Relaxed structures: Im-3m Li(100) on Fd-3m MgCu2(100)

2 cells of Li(100) on 1 of MgCu2(100), with [011] along [011]; the film is strained by −0.1% and −0.1% in the plane and +0.3% along its normal. The learned potential PET-MAD placed the film on the substrate, for up to three pairs of terminations. DFT then relaxed up to 6 Å on each side of the interface, with the rest of the substrate held and the rest of the film rigid, and the same atoms of each slab alone.

The interface (Cu14Li14Mg7), relaxed in r2SCAN+rVV10:
35
Lattice="4.9071 0 0 0 4.9071 0 0 0 35.84" pbc="T T F"
Mg 2.453 4.9 6.921
Cu 0.003 1.243 7.684
Cu 0.002 3.662 7.684
Mg 2.45 2.449 8.559
Cu 1.223 4.904 9.395
Cu 3.679 4.904 9.387
Mg 4.905 2.452 10.266
Cu 2.455 1.221 11.117
Cu 2.454 3.681 11.116
Mg 4.905 4.906 11.982
Cu 1.227 2.454 12.824
Cu 3.68 2.454 12.824
Mg 2.455 4.907 13.682
Cu 0.001 1.216 14.553
Cu 0.001 3.69 14.554
Mg 2.466 2.453 15.416
Cu 1.248 4.907 16.276
Cu 3.681 4.906 16.302
Mg 0.018 2.453 17.126
Cu 2.452 1.255 18.015
Cu 2.451 3.649 18.015
Li 0.082 4.906 18.664
Li 3.807 2.454 19.833
Li 1.264 2.447 20.107
Li 2.62 4.903 20.35
Li 0.221 4.896 21.985
Li 2.834 2.441 22.4
Li 0.32 2.441 23.865
Li 2.774 4.895 23.865
Li 2.771 2.443 25.555
Li 0.317 4.897 25.555
Li 0.316 2.449 27.237
Li 2.77 4.902 27.237
Li 2.766 2.45 29.092
Li 0.313 4.904 29.092

The strained slab of Im-3m Li(100) alone (Li14), relaxed in r2SCAN+rVV10:
14
Lattice="4.9071 0 0 0 4.9071 0 0 0 24" pbc="T T F"
Li 2.808 2.436 6.587
Li 0.354 4.889 6.587
Li 0.355 2.435 8.46
Li 2.809 4.888 8.46
Li 2.81 2.433 10.217
Li 0.356 4.886 10.217
Li 0.357 2.431 12.001
Li 2.811 4.885 12.001
Li 2.808 2.434 13.69
Li 0.355 4.887 13.69
Li 0.354 2.439 15.372
Li 2.807 4.892 15.372
Li 2.804 2.441 17.228
Li 0.35 4.894 17.228

The interface (Cu14Li14Mg7), relaxed in r2SCAN+rVV10:
35
Lattice="4.9071 0 0 0 4.9071 0 0 0 35.84" pbc="T T F"
Cu 4.903 1.273 6.824
Cu 4.906 3.638 6.824
Mg 2.447 2.456 7.492
Cu 1.227 0 8.433
Cu 3.673 0 8.427
Mg 4.904 2.452 9.295
Cu 2.452 1.229 10.129
Cu 2.453 3.679 10.13
Mg 4.906 4.905 11.008
Cu 1.227 2.454 11.847
Cu 3.68 2.454 11.847
Mg 2.454 0.001 12.716
Cu 0.003 1.221 13.568
Cu 0.003 3.689 13.569
Mg 2.452 2.456 14.428
Cu 1.245 0.002 15.315
Cu 3.674 0.003 15.298
Mg 4.897 2.458 16.098
Cu 2.457 1.27 17.079
Cu 2.459 3.647 17.083
Mg 4.871 0.006 17.761
Li 0.948 2.462 18.907
Li 2.496 0.016 19.285
Li 3.402 2.471 19.921
Li 0.287 0.017 20.758
Li 0.826 2.474 22.088
Li 2.945 0.026 22.242
Li 0.684 0.026 23.977
Li 3.138 2.48 23.977
Li 3.135 0.029 25.667
Li 0.682 2.482 25.667
Li 0.681 0.034 27.348
Li 3.134 2.487 27.348
Li 3.131 0.036 29.204
Li 0.677 2.489 29.204
